Relaxed point defects in NaKP2 (P212121)

Each is one defect in a periodic cell, named by the atoms that it adds and removes. Nearby atoms may have rearranged, and its site needn't be the most stable one. Unless it was free, the lattice is the bulk crystal's, which may come from another functional.

Na in place of one P atom (K16Na17P31, charge -1, atomic moments summing to 0.3 μB), relaxed in r2SCAN:
64
Lattice="-6.5725 0 10.6409 -6.5725 0 -10.6409 -6.5725 -11.5551 0" pbc="T T T"
Na -10.345 -6.194 -10.167
P -8.765 -2.147 -8.485
P -10.909 -5.074 -7.473
P -11.037 -11.112 -7.263
P -9.191 -6.389 -6.965
K -12.42 -7.824 -6.883
K -5.82 -2.289 -6.794
Na -9.099 -9.282 -6.176
Na -9.096 -3.544 -5.919
Na -5.896 -5.163 -4.772
Na -12.447 -10.979 -4.747
Na -12.295 -5.076 -4.7
P -12.541 -7.879 -3.705
K -9.113 -6.597 -3.737
K -9.125 -0.788 -3.655
P -6.082 -2.123 -3.639
P -7.675 -9.398 -3.203
P -14.203 -9.295 -3.232
P -7.687 -3.595 -3.167
P -5.461 -6.472 -2.256
P -12.069 -6.409 -2.094
P -12.079 -0.731 -2.079
P -5.582 -0.654 -2.029
K -17.214 -9.455 -1.833
K -4.09 -3.643 -1.669
P -13.772 -10.726 -1.581
K -10.616 -9.431 -1.597
P -7.104 -5.108 -1.626
P -13.742 -4.998 -1.597
K -10.623 -3.662 -1.568
Na -7.188 -8.046 -0.569
Na -13.908 -7.907 -0.594
Na -7.39 -2.269 -0.565
Na -4.124 -0.671 0.647
Na -10.697 -6.497 0.664
Na -10.921 -0.95 0.789
Na -17.18 -9.192 1.504
K -13.909 -10.727 1.642
P -10.44 -9.457 1.616
K -7.269 -5.094 1.574
K -13.714 -4.819 1.647
P -10.362 -3.709 1.649
P -3.833 -3.537 1.598
K -7.36 -10.833 1.684
P -14.985 -7.671 2.017
P -8.774 -8.036 2.089
P -8.736 -2.224 2.071
P -10.981 -10.889 3.243
P -10.839 -5.122 3.302
K -12.295 -7.893 3.695
P -9.207 -6.581 3.725
K -5.845 -2.138 3.702
P -9.226 -0.844 3.735
P -2.76 -0.724 3.785
Na -9.084 -9.353 4.714
Na -8.985 -3.555 4.718
Na -12.469 -10.968 5.87
P -12.64 -7.973 6.839
K -9.07 -6.5 6.898
P -5.999 -2.163 6.921
K -9.197 -0.74 6.888
P -7.662 -3.561 7.407
P -13.723 -10.863 9.054
Na -7.5 -2.187 9.995

P in place of one K atom (K15Na16P33, charge -2), relaxed in r2SCAN:
64
Lattice="-6.5725 0 10.6409 -6.5725 0 -10.6409 -6.5725 -11.5551 0" pbc="T T T"
P -8.698 -2.066 -8.618
P -10.795 -4.993 -7.497
P -9.082 -6.358 -7.092
K -5.776 -2.104 -7.022
P -9.189 -0.668 -6.944
Na -10.875 -8.339 -6.545
Na -8.948 -3.464 -6.005
P -13.251 -7.865 -5.426
Na -12.525 -10.844 -4.899
Na -12.391 -5.281 -4.938
K -9.093 -6.655 -3.823
P -6.006 -2.263 -3.809
K -9.061 -0.827 -3.645
P -12.513 -8.296 -3.458
P -7.53 -9.319 -3.153
P -7.646 -3.662 -3.231
P -14.176 -9.669 -2.818
P -5.322 -0.868 -2.204
P -12.14 -6.459 -2.15
P -5.429 -6.431 -2.028
P -11.972 -0.616 -2.023
P -13.746 -4.92 -1.839
K -10.599 -3.671 -1.728
K -3.847 -3.683 -1.737
K -10.376 -9.679 -1.556
P -7.134 -5.083 -1.582
P -7.058 -10.755 -1.516
K -17.164 -9.363 -1.484
P -13.484 -11.145 -1.329
Na -7.444 -7.918 -0.631
Na -7.179 -2.383 -0.551
Na -13.63 -8.238 -0.421
Na -10.713 -6.348 0.475
Na -4.085 -6.381 0.634
Na -10.55 -0.724 0.602
Na -4.164 -0.649 0.642
K -13.91 -4.902 1.341
P -10.537 -3.655 1.449
P -3.783 -3.487 1.536
P -16.874 -9.47 1.643
P -10.613 -9.413 1.62
K -13.901 -10.773 1.845
K -7.093 -10.469 1.823
K -7.242 -5.271 1.765
P -15.289 -7.899 1.942
P -9.025 -7.914 2.007
P -8.744 -2.444 1.961
P -11.188 -5.059 3.067
P -17.229 -11.019 3.237
P -10.927 -10.874 3.283
P -9.583 -6.45 3.635
P -9.123 -1.022 3.615
K -5.83 -2.147 3.733
K -12.578 -7.9 3.767
Na -8.976 -9.246 4.57
Na -9.147 -3.7 4.619
Na -12.325 -5.155 5.882
Na -12.211 -10.79 5.976
K -8.986 -0.553 6.687
K -9.076 -6.762 6.936
P -5.832 -1.962 6.898
P -12.462 -7.9 7.002
P -7.49 -3.431 7.175
Na -7.378 -2.091 9.931

P in place of one Na atom (K16Na15P33, charge +2), loosely relaxed in r2SCAN:
64
Lattice="-6.5725 0 10.6409 -6.5725 0 -10.6409 -6.5725 -11.5551 0" pbc="T T T"
P -10.743 -6.156 -9.339
P -8.88 -2.402 -8.747
P -10.894 -10.755 -7.444
P -10.773 -5.393 -7.151
P -9.319 -1.015 -7.104
K -12.648 -7.964 -6.883
K -5.797 -2.058 -6.946
P -8.952 -6.601 -6.795
Na -8.906 -3.553 -5.873
Na -9.21 -9.312 -5.638
Na -12.298 -10.908 -4.643
Na -12.425 -5.157 -4.619
K -9.097 -0.746 -3.828
P -12.499 -7.914 -3.716
P -5.931 -2.137 -3.693
K -9.075 -6.595 -3.573
P -14.186 -9.33 -3.313
P -7.618 -3.542 -3.263
P -7.686 -9.427 -3.126
P -5.494 -6.492 -2.298
P -11.995 -0.707 -2.15
P -12.044 -6.445 -2.082
P -5.508 -0.668 -2.06
P -13.76 -10.785 -1.663
K -17.178 -9.395 -1.678
P -13.708 -5.021 -1.657
P -7.097 -5.041 -1.694
K -10.575 -3.642 -1.665
K -10.61 -9.397 -1.54
K -4.02 -3.817 -1.486
Na -14.003 -7.938 -0.782
Na -13.874 -2.224 -0.736
Na -7.456 -2.184 -0.696
Na -7.089 -8.04 -0.525
Na -10.557 -6.339 0.518
Na -4.024 -0.565 0.475
Na -10.67 -0.632 0.552
K -13.685 -4.99 1.498
K -7.36 -5.03 1.516
K -7.384 -10.784 1.647
K -13.918 -10.643 1.559
P -17.146 -9.29 1.595
P -10.416 -3.569 1.589
P -10.512 -9.486 1.661
P -3.927 -3.98 1.833
P -15.64 -7.615 1.877
P -8.872 -8.021 2.042
P -8.78 -2.132 2.07
P -10.896 -5.053 3.202
P -10.882 -10.998 3.253
K -12.392 -7.843 3.661
P -9.282 -6.518 3.655
K -5.912 -2.139 3.696
P -9.259 -0.638 3.679
Na -9.103 -3.467 4.72
Na -9.281 -9.19 4.799
Na -12.455 -10.928 5.928
Na -12.316 -5.092 5.889
P -12.663 -8.023 6.841
K -9.095 -6.507 6.894
P -5.99 -2.166 6.878
K -9.124 -0.805 6.976
P -7.661 -3.562 7.378
P -13.646 -10.888 9.095

P in place of one Na atom (K16Na15P33, charge -2), loosely relaxed in r2SCAN:
64
Lattice="-6.5725 0 10.6409 -6.5725 0 -10.6409 -6.5725 -11.5551 0" pbc="T T T"
P -8.757 -2.039 -8.376
P -10.875 -4.913 -7.255
P -10.776 -11.145 -7.088
K -12.352 -7.713 -7.051
P -9.337 -6.454 -6.877
K -5.79 -2.26 -6.831
Na -9.2 -9.208 -5.787
Na -9.172 -3.286 -5.786
Na -12.373 -10.938 -4.671
Na -12.282 -5.085 -4.703
P -12.527 -7.871 -3.765
K -9.143 -6.596 -3.673
P -5.897 -2.076 -3.605
K -9.142 -0.646 -3.624
P -14.177 -9.3 -3.307
P -7.63 -3.434 -3.302
P -7.796 -9.509 -3.224
P -5.706 -6.531 -2.481
P -12.057 -6.438 -2.114
P -12.065 -0.662 -2.032
P -5.512 -0.61 -1.961
P -7.224 -5.037 -1.803
K -17.156 -9.432 -1.671
P -13.661 -4.942 -1.692
P -13.733 -10.685 -1.614
K -10.605 -9.36 -1.566
K -10.56 -3.639 -1.648
P -7.174 -10.821 -1.53
K -3.957 -4.171 -1.329
Na -14.233 -7.809 -0.775
Na -7.311 -2.282 -0.644
Na -13.994 -2.19 -0.623
Na -6.545 -8.098 -0.275
P -16.773 -7.016 0.291
Na -10.572 -6.411 0.546
Na -10.729 -0.77 0.698
Na -4.069 -0.618 0.657
K -6.98 -5.102 1.447
K -14.169 -5.027 1.498
P -10.461 -3.681 1.541
K -14.079 -10.723 1.567
P -10.403 -9.335 1.587
K -7.267 -10.779 1.727
P -3.797 -3.444 1.759
P -17.24 -9.708 1.872
P -15.817 -7.908 1.978
P -8.723 -2.361 1.967
P -8.739 -7.943 2.086
P -11.005 -10.747 3.212
P -10.962 -5.117 3.17
K -12.567 -7.838 3.513
P -9.28 -6.483 3.686
K -5.885 -2.026 3.726
P -9.046 -1.01 3.71
P -2.77 -0.528 3.83
Na -8.931 -3.707 4.62
Na -9.095 -9.239 4.689
Na -12.431 -5.07 5.795
Na -12.43 -10.889 5.883
P -12.841 -8.089 6.684
P -5.913 -2.047 6.929
K -9.212 -0.84 6.917
K -9.149 -6.508 6.979
P -7.565 -3.511 7.338

P in place of one Na atom (K16Na15P33, charge -1, atomic moments summing to 0.5 μB), relaxed in r2SCAN:
64
Lattice="-6.5725 0 10.6409 -6.5725 0 -10.6409 -6.5725 -11.5551 0" pbc="T T T"
P -8.83 -2.073 -8.386
P -10.895 -4.981 -7.255
P -10.915 -11.039 -7.24
K -12.422 -7.816 -6.964
P -9.362 -6.567 -6.96
K -5.839 -2.237 -6.856
Na -9.234 -9.292 -5.781
Na -9.215 -3.312 -5.784
Na -12.37 -10.993 -4.7
Na -12.314 -5.089 -4.704
P -12.477 -7.883 -3.755
K -9.109 -6.563 -3.733
P -5.874 -2.132 -3.629
K -9.118 -0.68 -3.639
P -14.122 -9.334 -3.329
P -7.62 -3.474 -3.308
P -7.744 -9.453 -3.25
P -5.676 -6.495 -2.301
P -12.004 -6.412 -2.134
P -12.061 -0.656 -2.058
P -5.464 -0.663 -1.994
K -17.092 -9.441 -1.666
P -7.253 -5.016 -1.739
P -13.616 -4.934 -1.673
P -7.163 -10.807 -1.574
P -13.683 -10.745 -1.646
K -10.541 -9.387 -1.584
K -10.544 -3.628 -1.643
K -3.969 -4.032 -1.35
Na -13.89 -7.972 -0.786
Na -7.327 -2.271 -0.641
Na -13.991 -2.181 -0.634
Na -6.73 -8.184 -0.305
P -16.315 -6.952 0.126
Na -10.57 -6.386 0.548
Na -10.768 -0.776 0.651
Na -4.126 -0.611 0.677
K -14.1 -10.722 1.544
K -7.107 -5.062 1.512
K -14.109 -4.973 1.531
P -10.451 -9.324 1.597
P -10.463 -3.654 1.566
K -7.359 -10.802 1.701
P -17.322 -9.655 1.704
P -3.881 -3.491 1.788
P -15.838 -7.928 1.916
P -8.774 -2.28 2.017
P -8.781 -7.941 2.115
P -11.039 -10.743 3.22
P -10.973 -5.1 3.19
K -12.572 -7.827 3.583
P -9.3 -6.469 3.72
K -5.937 -2.003 3.74
P -9.188 -0.882 3.708
P -2.816 -0.549 3.817
Na -9.131 -9.239 4.713
Na -9.01 -3.63 4.658
Na -12.378 -10.867 5.915
Na -12.338 -5.097 5.884
P -12.733 -8.012 6.796
P -5.93 -2.057 6.923
K -9.165 -0.825 6.934
K -9.107 -6.541 7.058
P -7.579 -3.517 7.361

One P vacancy (K40Na40P79, charge +1), relaxed in r2SCAN:
159
Lattice="-6.5725 11.5551 -10.6409 -6.5725 11.5551 10.6409 13.145 5.7776 -10.6409" pbc="T T T"
K 5.819 18.082 -19.701
K 7.271 15.179 -17.605
P 3.898 16.565 -17.578
Na 4.073 19.577 -16.572
Na 7.364 12.174 -15.369
Na 0.749 17.935 -15.336
P 7.162 15.147 -14.378
K 4.015 16.527 -14.353
P 0.514 15.117 -14.316
P 5.509 13.734 -13.88
P -1.13 13.695 -13.79
P 7.647 10.847 -12.743
P 1.041 16.601 -12.72
P 1.051 22.396 -12.746
P 6.004 12.28 -12.254
P 6.024 18.032 -12.266
K 2.527 19.414 -12.268
P -0.591 12.223 -12.188
K 2.543 13.628 -12.246
P -0.602 18.026 -12.209
K -4.059 13.679 -11.93
Na 5.78 9.295 -11.262
Na 5.792 15.08 -11.265
Na -0.751 15 -11.216
Na -0.786 20.841 -11.248
Na -3.916 16.85 -10.15
Na -4.066 10.726 -10.141
Na 2.501 22.448 -10.05
Na 2.509 10.89 -10.025
Na 9.039 10.912 -10.026
Na 2.518 16.684 -10.049
K -0.778 23.863 -9.058
K 5.825 6.53 -9.043
P 2.696 7.899 -9.029
P 9.275 7.893 -9.029
K -0.692 12.26 -8.959
K 5.819 12.327 -9.024
P 2.681 13.682 -9.016
K -0.723 18.13 -8.996
K 5.829 18.101 -9.027
P -3.852 19.454 -8.983
P 2.717 19.486 -9.044
P -2.575 14.791 -8.735
P 10.918 9.338 -8.575
P 4.333 15.116 -8.553
P -2.215 26.661 -8.569
P 4.351 9.327 -8.548
P -4.014 13.02 -8.458
P -2.212 20.904 -8.543
P 4.362 20.915 -8.542
P -2.301 9.576 -8.192
P 2.195 23.836 -7.508
P 2.21 6.445 -7.396
P 8.811 6.438 -7.396
P 2.223 12.224 -7.382
P 8.794 12.231 -7.404
P -4.272 17.945 -7.379
P 2.197 18.014 -7.434
P -4.368 23.784 -7.403
P -3.298 11.358 -7.131
P -2.689 16.362 -7.133
K 0.63 15.214 -6.972
K -5.87 15.261 -7.031
K 0.821 9.402 -6.89
K 7.324 9.424 -6.934
P 3.878 10.79 -6.922
K 7.307 15.227 -6.915
P 3.832 16.582 -6.941
K -5.838 20.988 -6.924
K 0.753 21.014 -6.948
P -2.71 22.368 -6.925
Na 4.087 19.553 -5.959
Na -2.433 7.828 -5.907
Na 4.11 7.977 -5.927
Na -2.615 13.806 -5.867
Na 4.061 13.812 -5.924
Na -2.537 19.644 -5.894
Na -2.491 25.322 -5.941
Na 0.838 6.415 -4.654
Na -5.802 12.118 -4.685
Na 7.326 12.169 -4.719
Na 0.87 12.26 -4.672
Na -5.821 17.954 -4.715
Na 0.839 17.987 -4.708
Na -5.834 23.73 -4.68
K -2.522 10.771 -3.878
P -5.996 15.119 -3.782
K -2.533 16.58 -3.832
K 3.993 4.934 -3.667
K -2.543 4.978 -3.717
P 0.565 9.433 -3.717
P 7.107 9.358 -3.701
K 4.022 10.756 -3.698
P 0.575 15.183 -3.735
P 7.148 15.201 -3.696
K -9.121 16.52 -3.715
K 4.05 16.564 -3.72
P -6.03 20.914 -3.691
P 0.582 20.949 -3.73
K -9.142 22.307 -3.675
K -2.549 22.332 -3.695
P 0.627 3.632 -3.643
P -1.076 7.981 -3.256
P -1.092 13.765 -3.279
P -1.073 19.523 -3.263
P 5.46 7.934 -3.188
P -7.64 13.709 -3.246
P 5.501 13.757 -3.232
P -7.666 19.487 -3.175
P -5.467 16.581 -2.156
P -5.467 10.833 -2.12
P 1.028 10.889 -2.086
P 1.059 16.635 -2.106
P -5.512 22.372 -2.07
P 1.051 5.102 -2.015
P -0.611 6.546 -1.61
K -4.026 7.87 -1.615
K 2.492 7.947 -1.597
P -0.641 12.31 -1.645
P 5.988 12.288 -1.617
K -4.014 13.637 -1.62
K 2.519 13.673 -1.603
P -7.119 17.982 -1.602
P -0.599 18.061 -1.64
P 5.973 18.094 -1.601
K -10.649 19.405 -1.629
K -4.019 19.39 -1.621
K 2.524 19.421 -1.607
Na -0.923 3.592 -0.653
Na -0.845 15.105 -0.651
Na -0.873 9.351 -0.646
Na -7.35 15.071 -0.624
Na 5.734 15.098 -0.644
Na -7.347 20.808 -0.578
Na -4.072 10.902 0.624
Na 2.496 10.902 0.622
Na -4.106 16.653 0.625
Na 2.468 16.657 0.621
K -0.717 6.57 1.603
P -3.865 7.925 1.622
K -0.749 12.336 1.594
P -3.867 13.701 1.622
P 2.694 13.687 1.613
P -10.315 19.612 1.643
K -7.325 18.176 1.653
P -2.213 9.35 2.105
P -2.214 15.124 2.106
P -4.356 12.241 3.246
P -2.697 5.022 3.696
P -2.702 10.816 3.726
K -5.82 15.207 3.747
K 0.747 15.204 3.724
P -9.326 16.618 3.688
P -2.706 16.583 3.73
Na -2.512 8.026 4.726
Na -2.476 13.777 4.732
Na -5.714 12.241 5.989
P -7.627 13.773 7.412
P -5.522 10.88 8.575

One interstitial Na atom (K40Na41P80, charge +1), relaxed in r2SCAN:
161
Lattice="-6.5725 11.5551 -10.6409 -6.5725 11.5551 10.6409 13.145 5.7776 -10.6409" pbc="T T T"
K 5.807 18.11 -19.684
K 7.297 15.224 -17.568
P 3.866 16.59 -17.57
Na 4.072 19.593 -16.569
Na 7.388 12.168 -15.367
Na 0.82 17.995 -15.329
P 7.228 15.23 -14.364
K 4.044 16.572 -14.35
P 0.57 15.237 -14.248
P 5.586 13.79 -13.928
P -1.104 13.842 -13.784
P 7.66 10.864 -12.735
P 1.073 22.438 -12.748
P 0.989 16.641 -12.573
K 2.766 13.582 -12.396
P 6.023 12.319 -12.294
K -4.11 13.546 -12.28
P -0.627 18.195 -12.273
K 2.515 19.495 -12.272
P -0.565 12.366 -12.181
P 5.992 18.077 -12.234
Na -1.831 15.764 -11.653
Na 5.796 9.302 -11.272
Na -0.83 20.941 -11.273
Na 5.879 15.086 -11.245
Na 0.428 14.55 -10.495
Na 2.778 16.863 -10.115
Na -4.159 10.841 -10.014
Na 2.464 10.9 -10.035
Na 9.102 10.917 -10.025
Na 2.504 22.46 -10.036
Na -4.319 16.641 -9.874
K 5.854 12.317 -9.066
P -3.865 13.684 -9.083
P 2.738 13.724 -9.09
K -0.683 18.151 -9.053
K 5.839 6.575 -9.048
P 2.705 7.946 -9.049
P 9.303 7.934 -9.027
K -0.895 12.167 -8.976
K 5.905 18.156 -9.005
P -3.874 19.438 -8.976
P 2.749 19.513 -9.036
K -0.752 23.886 -9.042
P -2.179 15.121 -8.699
P 4.349 9.381 -8.57
P 4.388 15.137 -8.582
P -2.23 20.895 -8.554
P -2.229 26.683 -8.555
P -2.256 9.316 -8.525
P 10.952 9.365 -8.538
P 4.386 20.935 -8.539
P 2.173 12.27 -7.48
P 2.227 6.47 -7.433
P 8.797 6.472 -7.407
P -4.356 12.256 -7.43
P 8.8 12.257 -7.427
P 2.251 18.021 -7.437
P -4.361 23.797 -7.383
P 2.193 23.778 -7.413
P -4.282 17.962 -7.347
K 7.332 9.455 -6.957
P 3.825 10.862 -6.971
K 7.329 15.223 -6.954
P -2.597 16.524 -6.998
P 3.895 16.592 -6.959
K 0.736 9.433 -6.927
P -2.766 10.777 -6.903
K -5.819 15.182 -6.896
K 0.768 15.247 -6.904
K -5.816 20.996 -6.898
K 0.749 20.988 -6.941
P -2.705 22.361 -6.933
Na 4.067 8.07 -5.987
Na -2.479 13.782 -5.954
Na 4.075 13.793 -5.965
Na -2.452 25.335 -5.967
Na -2.519 7.98 -5.911
Na -2.444 19.577 -5.931
Na 4.08 19.596 -5.931
Na 0.788 6.413 -4.706
Na -5.757 12.222 -4.702
Na 0.81 12.189 -4.701
Na 7.37 12.22 -4.731
Na -5.793 17.977 -4.688
Na 0.827 17.982 -4.705
Na -5.848 23.785 -4.69
K 4.024 5.12 -3.911
K -2.533 16.552 -3.754
P 0.63 3.614 -3.718
K -2.512 5.001 -3.693
P 0.6 9.386 -3.694
P 7.173 9.443 -3.749
K -2.518 10.748 -3.694
K 4.023 10.795 -3.737
P -6.003 15.186 -3.697
P 0.598 15.181 -3.713
P 7.128 15.152 -3.737
K 4.031 16.542 -3.734
K -9.106 16.568 -3.708
P -6.011 21.009 -3.686
P 0.595 20.954 -3.715
K -2.525 22.318 -3.731
K -9.101 22.354 -3.672
P 5.516 8.025 -3.303
P 5.475 13.738 -3.252
P -1.023 7.941 -3.179
P -1.054 13.75 -3.242
P -7.654 13.76 -3.215
P -1.057 19.526 -3.24
P -7.643 19.554 -3.22
P 1.169 5.04 -2.083
P -5.478 10.9 -2.077
P 1.089 10.86 -2.082
P 1.083 16.646 -2.095
P -5.499 16.654 -2.088
P -5.51 22.47 -2.074
P -0.485 6.472 -1.572
K -4.017 7.887 -1.62
K 2.57 7.884 -1.567
P -0.567 12.289 -1.616
P 5.987 12.294 -1.626
K -4.007 13.687 -1.61
K 2.541 13.662 -1.599
P -7.144 18.086 -1.607
P -0.575 18.064 -1.62
P 5.985 18.053 -1.635
K -10.607 19.441 -1.615
K -4.023 19.45 -1.629
K 2.56 19.432 -1.617
Na -0.806 3.535 -0.64
Na -0.771 9.305 -0.594
Na -7.352 15.099 -0.606
Na -0.783 15.086 -0.63
Na 5.753 15.066 -0.626
Na -7.353 20.851 -0.603
Na -4.025 10.923 0.611
Na 2.485 10.911 0.638
Na -4.071 16.681 0.597
Na 2.486 16.694 0.612
P -3.831 7.951 1.605
K -0.726 12.341 1.612
P -3.859 13.693 1.601
P 2.684 13.702 1.629
K -7.317 18.109 1.613
P -10.471 19.457 1.609
K -0.75 6.588 1.661
P -2.186 9.376 2.116
P -2.204 15.119 2.05
P -4.343 12.246 3.239
P -2.691 16.593 3.646
P -2.703 5.052 3.717
P -2.691 10.834 3.738
K -5.809 15.223 3.705
K 0.746 15.235 3.749
P -9.282 16.604 3.725
Na -2.503 8.039 4.717
Na -2.513 13.813 4.703
Na -5.794 12.166 5.904
P -7.614 13.759 7.395
P -5.529 10.818 8.528
